Relaxed structures from a DFT study of Cl at the Σ9 (114)[1-10] symmetric tilt grain boundary in bcc Mo

They can include metastable forms and reference structures, such as a clean host or a free molecule. Learned potentials proposed many of the starting structures, and made any amorphous part.

A periodic cell (1 Cl and 143 Mo atoms), relaxed in r2SCAN with the first 20 atoms held:
144
Lattice="8.9117 0 0 0 9.4523 0 0 0 27.2938" pbc="T T T"
Mo 1.114 3.699 0.082
Mo 5.57 3.699 0.082
Mo 3.342 8.425 0.082
Mo 7.798 8.425 0.082
Mo 1.114 1.07 0.304
Mo 5.57 1.07 0.304
Mo 3.342 5.796 0.304
Mo 7.798 5.796 0.304
Mo 3.342 3.192 1.466
Mo 7.798 3.192 1.466
Mo 1.114 7.918 1.466
Mo 5.57 7.918 1.466
Mo 3.342 0.528 25.355
Mo 7.798 0.528 25.355
Mo 1.114 5.255 25.355
Mo 5.57 5.255 25.355
Mo 3.342 3.078 26.033
Mo 7.798 3.078 26.033
Mo 1.114 7.804 26.033
Mo 5.57 7.804 26.033
Mo 3.342 0.625 2.088
Mo 7.797 0.626 2.087
Mo 1.114 5.35 2.091
Mo 5.57 5.351 2.088
Mo 1.115 2.662 2.859
Mo 5.571 2.663 2.86
Mo 3.342 7.387 2.86
Mo 7.798 7.386 2.861
Mo 1.115 0.062 3.555
Mo 5.571 0.062 3.557
Mo 3.342 4.788 3.557
Mo 7.799 4.787 3.558
Mo 3.342 2.131 4.35
Mo 7.798 2.132 4.347
Mo 1.114 6.856 4.346
Mo 5.57 6.856 4.348
Mo 3.341 8.981 5.047
Mo 7.798 8.981 5.047
Mo 1.113 4.255 5.051
Mo 5.57 4.254 5.052
Mo 1.113 1.628 5.808
Mo 5.569 1.625 5.808
Mo 3.341 6.35 5.814
Mo 7.8 6.348 5.813
Mo 3.345 3.735 6.529
Mo 7.795 3.734 6.531
Mo 1.114 8.462 6.524
Mo 5.57 8.46 6.523
Mo 3.343 1.094 7.317
Mo 7.795 1.096 7.313
Mo 1.113 5.809 7.318
Mo 5.57 5.82 7.318
Mo 1.114 3.202 8.031
Mo 5.569 3.206 8.032
Mo 3.342 7.932 8.018
Mo 7.797 7.933 8.019
Mo 1.11 0.584 8.754
Mo 5.563 0.588 8.77
Mo 3.339 5.3 8.787
Mo 7.802 5.3 8.785
Mo 3.333 2.698 9.502
Mo 7.805 2.695 9.508
Mo 1.119 7.422 9.48
Mo 5.575 7.41 9.483
Mo 3.349 0.041 10.268
Mo 7.793 0.046 10.263
Mo 5.574 4.748 10.274
Mo 1.113 4.77 10.301
Mo 1.093 2.182 11.018
Mo 5.565 2.164 11.006
Mo 3.346 6.886 10.989
Mo 7.798 6.886 10.988
Mo 1.041 8.995 11.607
Mo 3.341 4.18 11.734
Mo 7.806 4.173 11.742
Mo 5.602 8.931 11.665
Mo 7.841 1.636 12.427
Mo 3.282 1.661 12.381
Mo 5.594 6.329 12.358
Mo 1.103 6.373 12.364
Cl 1.929 0.013 13.744
Mo 5.564 1.058 13.728
Mo 3.294 5.755 13.733
Mo 7.827 5.76 13.732
Mo 1.123 3.661 13.806
Mo 3.982 8.308 13.751
Mo 5.545 3.726 13.997
Mo 7.702 8.407 14.027
Mo 7.853 1.51 15.059
Mo 3.272 1.566 15.133
Mo 1.103 6.275 15.135
Mo 5.578 6.251 15.123
Mo 3.345 4.099 15.73
Mo 7.799 4.089 15.707
Mo 5.606 8.865 15.805
Mo 1.038 8.884 15.861
Mo 1.092 2.094 16.487
Mo 5.565 2.071 16.49
Mo 3.343 6.81 16.508
Mo 7.795 6.787 16.521
Mo 1.111 4.677 17.2
Mo 5.574 4.657 17.21
Mo 3.349 9.403 17.234
Mo 7.796 9.402 17.233
Mo 3.334 2.605 17.999
Mo 7.803 2.596 17.986
Mo 1.114 7.32 18.022
Mo 5.574 7.31 18.02
Mo 1.112 0.482 18.737
Mo 5.563 0.488 18.723
Mo 3.336 5.201 18.697
Mo 7.804 5.195 18.701
Mo 1.116 3.098 19.461
Mo 5.566 3.103 19.456
Mo 3.342 7.829 19.474
Mo 7.797 7.829 19.474
Mo 3.344 0.993 20.184
Mo 7.793 0.996 20.184
Mo 1.114 5.709 20.186
Mo 5.569 5.718 20.18
Mo 3.346 3.634 20.973
Mo 7.795 3.634 20.97
Mo 1.113 8.359 20.978
Mo 5.569 8.36 20.979
Mo 1.113 1.524 21.687
Mo 5.57 1.522 21.688
Mo 3.341 6.244 21.679
Mo 7.797 6.244 21.682
Mo 1.113 4.144 22.43
Mo 5.57 4.143 22.43
Mo 3.341 8.871 22.435
Mo 7.798 8.87 22.436
Mo 3.341 2.023 23.151
Mo 7.798 2.024 23.152
Mo 1.115 6.748 23.154
Mo 5.569 6.748 23.153
Mo 3.341 4.682 23.941
Mo 7.799 4.681 23.938
Mo 1.114 9.408 23.94
Mo 5.571 9.409 23.94
Mo 3.343 7.283 24.65
Mo 1.115 2.557 24.653
Mo 5.57 2.559 24.652
Mo 7.799 7.282 24.651

A periodic cell (1 Cl and 144 Mo atoms), relaxed in r2SCAN with the first 20 atoms held:
145
Lattice="8.9117 0 0 0 9.4523 0 0 0 27.2938" pbc="T T T"
Mo 1.114 3.699 0.082
Mo 5.57 3.699 0.082
Mo 3.342 8.425 0.082
Mo 7.798 8.425 0.082
Mo 1.114 1.07 0.304
Mo 5.57 1.07 0.304
Mo 3.342 5.796 0.304
Mo 7.798 5.796 0.304
Mo 3.342 3.192 1.466
Mo 7.798 3.192 1.466
Mo 1.114 7.918 1.466
Mo 5.57 7.918 1.466
Mo 3.342 0.528 25.355
Mo 7.798 0.528 25.355
Mo 1.114 5.255 25.355
Mo 5.57 5.255 25.355
Mo 3.342 3.078 26.033
Mo 7.798 3.078 26.033
Mo 1.114 7.804 26.033
Mo 5.57 7.804 26.033
Mo 3.342 0.623 2.08
Mo 7.798 0.622 2.08
Mo 1.114 5.349 2.077
Mo 5.57 5.349 2.077
Mo 5.571 2.655 2.85
Mo 3.343 7.379 2.847
Mo 7.798 7.38 2.847
Mo 1.114 2.654 2.852
Mo 1.115 0.053 3.544
Mo 5.57 0.054 3.543
Mo 3.342 4.78 3.545
Mo 7.798 4.781 3.546
Mo 3.341 2.12 4.331
Mo 7.799 2.121 4.332
Mo 1.113 6.847 4.334
Mo 5.57 6.847 4.332
Mo 1.114 4.244 5.028
Mo 5.57 4.244 5.027
Mo 3.342 8.97 5.029
Mo 7.798 8.97 5.032
Mo 1.115 1.609 5.796
Mo 5.569 1.61 5.789
Mo 3.341 6.337 5.79
Mo 7.797 6.338 5.788
Mo 3.34 3.72 6.503
Mo 7.799 3.718 6.502
Mo 1.112 8.444 6.504
Mo 5.569 8.445 6.501
Mo 3.338 1.07 7.288
Mo 7.798 1.074 7.289
Mo 1.109 5.801 7.295
Mo 5.571 5.801 7.289
Mo 1.113 3.188 7.989
Mo 5.568 3.185 7.983
Mo 3.334 7.911 7.992
Mo 7.8 7.912 8
Mo 5.569 0.553 8.741
Mo 3.34 5.287 8.739
Mo 7.802 5.288 8.735
Mo 1.108 0.556 8.762
Mo 3.339 2.658 9.454
Mo 7.79 2.665 9.456
Mo 1.117 7.399 9.469
Mo 5.565 7.4 9.461
Mo 5.561 4.753 10.237
Mo 3.343 9.444 10.232
Mo 7.797 9.449 10.232
Mo 1.107 4.749 10.255
Mo 1.098 2.122 10.942
Mo 5.58 2.13 10.934
Mo 3.338 6.879 10.965
Mo 7.799 6.876 10.967
Mo 3.381 4.2 11.579
Mo 7.74 4.209 11.632
Mo 1.117 8.903 11.732
Mo 5.571 8.893 11.671
Mo 3.415 1.51 12.308
Mo 7.774 1.557 12.335
Mo 1.127 6.377 12.369
Mo 5.546 6.38 12.358
Mo 5.595 1.009 13.719
Mo 1.13 1.053 13.722
Cl 2.595 3.372 13.738
Mo 0.266 3.64 13.741
Mo 3.413 5.772 13.75
Mo 7.769 5.857 13.735
Mo 5.937 3.641 13.771
Mo 3.348 8.347 13.949
Mo 7.828 8.451 13.999
Mo 7.776 1.518 15.149
Mo 1.123 6.306 15.138
Mo 5.554 6.314 15.145
Mo 3.414 1.491 15.169
Mo 1.122 8.843 15.734
Mo 5.568 8.836 15.787
Mo 3.388 4.156 15.906
Mo 7.748 4.16 15.852
Mo 1.105 2.07 16.535
Mo 5.585 2.075 16.545
Mo 3.339 6.805 16.549
Mo 7.801 6.807 16.54
Mo 1.108 4.677 17.247
Mo 3.347 9.386 17.239
Mo 7.799 9.388 17.246
Mo 5.567 4.683 17.259
Mo 3.344 2.589 18.042
Mo 7.794 2.591 18.043
Mo 1.12 7.327 18.027
Mo 5.569 7.33 18.034
Mo 1.114 0.479 18.713
Mo 5.571 0.477 18.733
Mo 3.344 5.213 18.759
Mo 7.807 5.214 18.762
Mo 1.117 3.106 19.493
Mo 5.572 3.101 19.499
Mo 3.338 7.832 19.499
Mo 7.802 7.833 19.491
Mo 3.341 0.991 20.203
Mo 7.801 0.994 20.204
Mo 1.112 5.72 20.203
Mo 5.574 5.72 20.205
Mo 3.342 3.635 20.997
Mo 7.801 3.634 20.999
Mo 1.115 8.363 20.991
Mo 5.571 8.364 20.993
Mo 1.116 1.519 21.693
Mo 5.57 1.52 21.699
Mo 3.343 6.252 21.704
Mo 7.799 6.252 21.706
Mo 1.116 4.145 22.449
Mo 3.342 8.873 22.448
Mo 7.798 8.873 22.445
Mo 5.571 4.145 22.45
Mo 3.342 2.024 23.163
Mo 7.799 2.024 23.164
Mo 1.114 6.75 23.161
Mo 5.571 6.75 23.163
Mo 7.799 4.684 23.95
Mo 3.343 4.683 23.952
Mo 1.116 9.409 23.95
Mo 5.57 9.409 23.95
Mo 1.115 2.557 24.656
Mo 5.571 2.557 24.658
Mo 3.344 7.282 24.663
Mo 7.8 7.285 24.662

A slab (1 Cl and 144 Mo atoms), relaxed in r2SCAN with the first 20 atoms held:
145
Lattice="8.9117 0 0 0 9.4523 0 0 0 38.85" pbc="T T F"
Mo 3.34 0.533 18.124
Mo 7.796 0.533 18.124
Mo 1.112 5.259 18.124
Mo 5.568 5.259 18.124
Mo 3.34 3.082 18.81
Mo 7.796 3.082 18.81
Mo 1.112 7.808 18.81
Mo 5.568 7.808 18.81
Mo 1.112 3.729 20.151
Mo 5.568 3.729 20.151
Mo 3.34 8.455 20.151
Mo 7.796 8.455 20.151
Mo 1.112 1.107 20.379
Mo 5.568 1.107 20.379
Mo 3.34 5.833 20.379
Mo 7.796 5.833 20.379
Mo 3.34 3.213 21.536
Mo 7.796 3.213 21.536
Mo 1.112 7.939 21.536
Mo 5.568 7.939 21.536
Mo 1.112 1.05 6.497
Mo 5.568 1.05 6.497
Mo 3.34 5.777 6.497
Mo 7.796 5.776 6.497
Mo 1.11 3.509 7.136
Mo 5.566 3.509 7.136
Mo 3.338 8.235 7.136
Mo 7.794 8.235 7.136
Mo 3.338 1.496 7.759
Mo 7.794 1.496 7.759
Mo 1.11 6.222 7.759
Mo 5.566 6.222 7.759
Mo 3.34 4.137 8.454
Mo 7.795 4.137 8.454
Mo 1.112 8.863 8.454
Mo 5.567 8.863 8.454
Mo 1.111 2.076 9.287
Mo 5.567 2.076 9.287
Mo 3.339 6.802 9.287
Mo 7.795 6.802 9.287
Mo 1.11 4.683 10.005
Mo 5.566 4.683 10.005
Mo 3.338 9.409 10.005
Mo 7.794 9.409 10.005
Mo 3.339 2.57 10.749
Mo 7.795 2.57 10.749
Mo 1.111 7.296 10.749
Mo 5.567 7.296 10.749
Mo 1.111 0.456 11.473
Mo 5.567 0.455 11.473
Mo 3.339 5.182 11.473
Mo 7.795 5.182 11.473
Mo 1.112 3.089 12.248
Mo 5.567 3.089 12.248
Mo 3.34 7.815 12.248
Mo 7.795 7.815 12.247
Mo 3.339 0.99 12.961
Mo 7.795 0.991 12.961
Mo 1.111 5.717 12.961
Mo 5.567 5.717 12.961
Mo 3.34 3.628 13.723
Mo 7.795 3.628 13.724
Mo 1.112 8.354 13.724
Mo 5.567 8.354 13.724
Mo 1.112 1.517 14.447
Mo 5.568 1.517 14.447
Mo 3.34 6.243 14.447
Mo 7.796 6.243 14.447
Mo 1.113 4.141 15.204
Mo 5.568 4.141 15.204
Mo 3.34 8.867 15.204
Mo 7.796 8.867 15.204
Mo 3.341 2.019 15.926
Mo 7.796 2.019 15.926
Mo 1.113 6.746 15.926
Mo 5.569 6.746 15.926
Mo 3.341 4.676 16.703
Mo 7.797 4.676 16.703
Mo 1.113 9.402 16.703
Mo 5.569 9.402 16.703
Mo 1.113 2.557 17.424
Mo 5.569 2.556 17.424
Mo 3.341 7.282 17.424
Mo 7.797 7.283 17.424
Mo 3.34 0.649 22.167
Mo 7.796 0.648 22.166
Mo 1.112 5.374 22.167
Mo 5.568 5.373 22.167
Mo 1.113 2.686 22.934
Mo 5.569 2.686 22.934
Mo 3.341 7.411 22.93
Mo 7.797 7.41 22.931
Mo 1.113 0.084 23.629
Mo 5.569 0.084 23.629
Mo 3.341 4.812 23.631
Mo 7.797 4.811 23.631
Mo 3.34 2.157 24.426
Mo 7.796 2.155 24.424
Mo 1.112 6.882 24.424
Mo 5.568 6.882 24.424
Mo 1.112 4.277 25.136
Mo 5.569 4.277 25.136
Mo 3.341 9.005 25.133
Mo 7.797 9.005 25.133
Mo 1.112 1.647 25.888
Mo 5.569 1.647 25.888
Mo 3.34 6.372 25.883
Mo 7.796 6.373 25.883
Mo 3.341 3.757 26.599
Mo 7.797 3.756 26.598
Mo 1.113 8.482 26.594
Mo 5.569 8.482 26.594
Mo 3.341 1.117 27.389
Mo 7.796 1.116 27.393
Mo 1.111 5.84 27.389
Mo 5.57 5.84 27.389
Mo 1.117 3.232 28.112
Mo 5.564 3.232 28.112
Mo 3.341 7.962 28.101
Mo 7.796 7.959 28.102
Mo 7.796 5.342 28.841
Mo 1.115 0.623 28.853
Mo 5.565 0.623 28.853
Mo 3.34 5.346 28.852
Mo 3.341 2.735 29.579
Mo 7.797 2.743 29.561
Mo 1.106 7.459 29.561
Mo 5.576 7.46 29.561
Mo 3.341 0.022 30.36
Mo 7.797 0.076 30.404
Mo 1.122 4.798 30.406
Mo 5.56 4.798 30.406
Mo 1.139 2.148 31.093
Mo 5.543 2.148 31.093
Mo 3.341 6.882 31.09
Mo 7.797 6.876 31.092
Mo 7.796 4.151 31.709
Mo 1.145 8.899 31.701
Mo 5.537 8.898 31.701
Mo 3.34 4.275 31.769
Mo 7.797 1.71 32.346
Mo 3.341 1.771 32.405
Mo 1.098 6.449 32.364
Mo 5.585 6.45 32.364
Cl 3.346 3.484 34.157

A slab (1 Cl and 144 Mo atoms), relaxed in r2SCAN with the first 20 atoms held:
145
Lattice="8.9117 0 0 0 9.4523 0 0 0 38.85" pbc="T T F"
Mo 3.34 0.533 18.124
Mo 7.796 0.533 18.124
Mo 1.112 5.259 18.124
Mo 5.568 5.259 18.124
Mo 3.34 3.082 18.81
Mo 7.796 3.082 18.81
Mo 1.112 7.808 18.81
Mo 5.568 7.808 18.81
Mo 1.112 3.729 20.151
Mo 5.568 3.729 20.151
Mo 3.34 8.455 20.151
Mo 7.796 8.455 20.151
Mo 1.112 1.107 20.379
Mo 5.568 1.107 20.379
Mo 3.34 5.833 20.379
Mo 7.796 5.833 20.379
Mo 3.34 3.213 21.536
Mo 7.796 3.213 21.536
Mo 1.112 7.939 21.536
Mo 5.568 7.939 21.536
Cl 2.179 4.238 4.791
Mo 1.103 1.053 6.501
Mo 5.569 1.058 6.508
Mo 3.252 5.674 6.473
Mo 7.78 5.792 6.489
Mo 1.125 3.542 7.047
Mo 5.57 3.509 7.14
Mo 3.34 8.217 7.144
Mo 7.796 8.24 7.139
Mo 3.333 1.49 7.772
Mo 7.808 1.509 7.757
Mo 1.093 6.24 7.797
Mo 5.578 6.215 7.753
Mo 7.801 4.132 8.437
Mo 5.564 8.866 8.448
Mo 3.333 4.132 8.476
Mo 1.117 8.869 8.456
Mo 1.113 2.076 9.295
Mo 5.569 2.079 9.292
Mo 3.345 6.804 9.277
Mo 7.79 6.804 9.292
Mo 1.105 4.672 9.997
Mo 5.565 4.684 10.008
Mo 3.34 9.415 9.999
Mo 7.795 9.409 10.004
Mo 7.796 2.569 10.744
Mo 5.567 7.296 10.747
Mo 3.338 2.565 10.758
Mo 1.115 7.295 10.752
Mo 1.11 0.454 11.469
Mo 5.569 0.454 11.47
Mo 3.34 5.179 11.474
Mo 7.793 5.179 11.471
Mo 5.567 3.088 12.248
Mo 3.339 7.814 12.246
Mo 7.795 7.815 12.248
Mo 1.11 3.089 12.252
Mo 3.339 0.991 12.959
Mo 7.796 0.99 12.961
Mo 1.109 5.715 12.958
Mo 5.567 5.716 12.961
Mo 3.339 3.629 13.725
Mo 7.795 3.628 13.723
Mo 1.112 8.354 13.727
Mo 5.567 8.353 13.723
Mo 1.111 1.516 14.445
Mo 5.568 1.516 14.447
Mo 3.339 6.242 14.448
Mo 7.796 6.242 14.447
Mo 1.112 4.141 15.205
Mo 5.568 4.141 15.205
Mo 3.341 8.866 15.205
Mo 7.795 8.866 15.204
Mo 3.341 2.018 15.926
Mo 7.796 2.019 15.927
Mo 1.112 6.746 15.925
Mo 5.569 6.746 15.926
Mo 3.341 4.676 16.703
Mo 7.797 4.676 16.703
Mo 1.113 9.402 16.705
Mo 5.569 9.402 16.703
Mo 1.113 2.556 17.423
Mo 5.569 2.556 17.423
Mo 3.341 7.282 17.424
Mo 7.797 7.282 17.424
Mo 3.34 0.647 22.167
Mo 7.796 0.647 22.167
Mo 1.112 5.374 22.167
Mo 5.568 5.373 22.167
Mo 1.113 2.684 22.931
Mo 5.569 2.684 22.931
Mo 3.341 7.41 22.932
Mo 7.797 7.41 22.932
Mo 1.113 0.084 23.63
Mo 5.569 0.084 23.63
Mo 3.341 4.81 23.63
Mo 7.796 4.81 23.63
Mo 3.339 2.155 24.423
Mo 7.795 2.155 24.423
Mo 1.111 6.881 24.423
Mo 5.567 6.881 24.424
Mo 1.111 4.278 25.135
Mo 5.567 4.278 25.135
Mo 3.34 9.004 25.135
Mo 7.795 9.004 25.135
Mo 1.111 1.646 25.885
Mo 5.567 1.646 25.885
Mo 3.339 6.372 25.885
Mo 7.795 6.372 25.885
Mo 3.339 3.756 26.596
Mo 7.795 3.756 26.596
Mo 1.111 8.482 26.596
Mo 5.567 8.482 26.596
Mo 3.339 1.113 27.388
Mo 7.795 1.114 27.388
Mo 1.111 5.84 27.388
Mo 5.567 5.84 27.388
Mo 1.111 3.23 28.105
Mo 5.566 3.23 28.105
Mo 3.339 7.956 28.105
Mo 7.794 7.956 28.105
Mo 1.11 0.617 28.847
Mo 5.566 0.617 28.847
Mo 3.338 5.343 28.847
Mo 7.794 5.343 28.847
Mo 3.339 2.735 29.561
Mo 7.795 2.735 29.561
Mo 1.111 7.462 29.562
Mo 5.567 7.462 29.562
Mo 3.339 0.069 30.402
Mo 7.795 0.069 30.401
Mo 1.111 4.795 30.402
Mo 5.567 4.795 30.402
Mo 1.111 2.155 31.094
Mo 5.566 2.155 31.094
Mo 3.339 6.881 31.094
Mo 7.794 6.881 31.094
Mo 3.337 4.173 31.713
Mo 7.793 4.173 31.713
Mo 1.11 8.899 31.713
Mo 5.566 8.899 31.713
Mo 3.339 1.714 32.356
Mo 7.795 1.714 32.356
Mo 1.111 6.44 32.356
Mo 5.567 6.44 32.356

A slab (1 Cl and 144 Mo atoms), relaxed in r2SCAN with the first 20 atoms held:
145
Lattice="8.9117 0 0 0 9.4523 0 0 0 38.85" pbc="T T F"
Mo 3.34 0.533 18.124
Mo 7.796 0.533 18.124
Mo 1.112 5.259 18.124
Mo 5.568 5.259 18.124
Mo 3.34 3.082 18.81
Mo 7.796 3.082 18.81
Mo 1.112 7.808 18.81
Mo 5.568 7.808 18.81
Mo 1.112 3.729 20.151
Mo 5.568 3.729 20.151
Mo 3.34 8.455 20.151
Mo 7.796 8.455 20.151
Mo 1.112 1.107 20.379
Mo 5.568 1.107 20.379
Mo 3.34 5.833 20.379
Mo 7.796 5.833 20.379
Mo 3.34 3.213 21.536
Mo 7.796 3.213 21.536
Mo 1.112 7.939 21.536
Mo 5.568 7.939 21.536
Mo 1.112 1.049 6.497
Mo 5.568 1.049 6.497
Mo 3.34 5.775 6.497
Mo 7.795 5.775 6.497
Mo 1.11 3.508 7.136
Mo 5.566 3.508 7.136
Mo 3.338 8.234 7.136
Mo 7.794 8.234 7.136
Mo 3.338 1.495 7.759
Mo 7.794 1.495 7.759
Mo 1.11 6.221 7.759
Mo 5.566 6.221 7.759
Mo 3.339 4.136 8.454
Mo 7.795 4.135 8.454
Mo 1.111 8.862 8.454
Mo 5.567 8.862 8.454
Mo 1.111 2.075 9.287
Mo 5.567 2.074 9.287
Mo 3.339 6.801 9.287
Mo 7.795 6.801 9.287
Mo 1.11 4.682 10.005
Mo 5.566 4.682 10.005
Mo 3.338 9.408 10.005
Mo 7.794 9.408 10.005
Mo 3.339 2.569 10.75
Mo 7.795 2.569 10.75
Mo 1.111 7.295 10.75
Mo 5.567 7.295 10.75
Mo 1.111 0.455 11.474
Mo 5.567 0.454 11.473
Mo 3.339 5.181 11.473
Mo 7.795 5.181 11.473
Mo 1.111 3.088 12.248
Mo 5.567 3.088 12.248
Mo 3.339 7.814 12.248
Mo 7.795 7.814 12.248
Mo 3.339 0.99 12.961
Mo 7.795 0.99 12.961
Mo 1.111 5.716 12.961
Mo 5.567 5.716 12.961
Mo 3.34 3.627 13.724
Mo 7.795 3.627 13.724
Mo 1.111 8.353 13.724
Mo 5.567 8.354 13.724
Mo 1.112 1.516 14.448
Mo 5.567 1.516 14.447
Mo 3.34 6.242 14.447
Mo 7.795 6.242 14.447
Mo 1.112 4.14 15.204
Mo 5.568 4.14 15.204
Mo 3.34 8.866 15.204
Mo 7.796 8.866 15.204
Mo 3.341 2.019 15.926
Mo 7.796 2.019 15.926
Mo 1.113 6.745 15.926
Mo 5.569 6.745 15.926
Mo 3.341 4.676 16.703
Mo 7.797 4.676 16.703
Mo 1.113 9.402 16.703
Mo 5.569 9.402 16.703
Mo 1.113 2.556 17.425
Mo 5.569 2.556 17.424
Mo 3.341 7.282 17.424
Mo 7.797 7.282 17.424
Mo 3.341 0.648 22.167
Mo 7.796 0.648 22.166
Mo 1.112 5.374 22.163
Mo 5.568 5.374 22.166
Mo 1.113 2.686 22.933
Mo 5.569 2.685 22.933
Mo 3.342 7.412 22.931
Mo 7.797 7.412 22.931
Mo 1.113 0.087 23.627
Mo 5.569 0.085 23.629
Mo 3.342 4.811 23.63
Mo 7.796 4.811 23.629
Mo 3.34 2.156 24.424
Mo 7.796 2.157 24.423
Mo 1.112 6.884 24.423
Mo 5.568 6.882 24.423
Mo 1.112 4.279 25.13
Mo 5.568 4.28 25.136
Mo 3.341 9.007 25.134
Mo 7.795 9.007 25.134
Mo 1.111 1.648 25.886
Mo 5.568 1.649 25.889
Mo 3.339 6.375 25.885
Mo 7.796 6.375 25.884
Mo 3.34 3.759 26.599
Mo 7.795 3.759 26.599
Mo 1.112 8.486 26.586
Mo 5.568 8.484 26.599
Mo 3.343 1.115 27.387
Mo 7.792 1.115 27.387
Mo 1.111 5.845 27.387
Mo 5.567 5.841 27.392
Mo 1.111 3.232 28.104
Mo 5.567 3.23 28.114
Mo 3.341 7.956 28.103
Mo 7.793 7.956 28.103
Mo 3.345 5.348 28.849
Mo 7.788 5.349 28.85
Mo 1.11 0.603 28.85
Mo 5.566 0.626 28.858
Mo 1.111 7.454 29.533
Mo 3.354 2.734 29.564
Mo 7.78 2.734 29.564
Mo 5.567 7.471 29.561
Mo 3.329 0.068 30.402
Mo 7.804 0.069 30.402
Mo 1.111 4.825 30.387
Mo 5.567 4.803 30.415
Mo 1.11 2.215 31.016
Mo 5.566 2.156 31.117
Mo 3.335 6.898 31.087
Mo 7.8 6.898 31.086
Mo 3.328 4.16 31.708
Mo 7.803 4.159 31.709
Mo 5.566 8.923 31.71
Mo 1.111 8.911 31.804
Mo 1.111 6.463 32.348
Mo 5.568 6.462 32.346
Mo 3.198 1.701 32.38
Mo 7.932 1.7 32.38
Cl 1.108 0.885 33.941
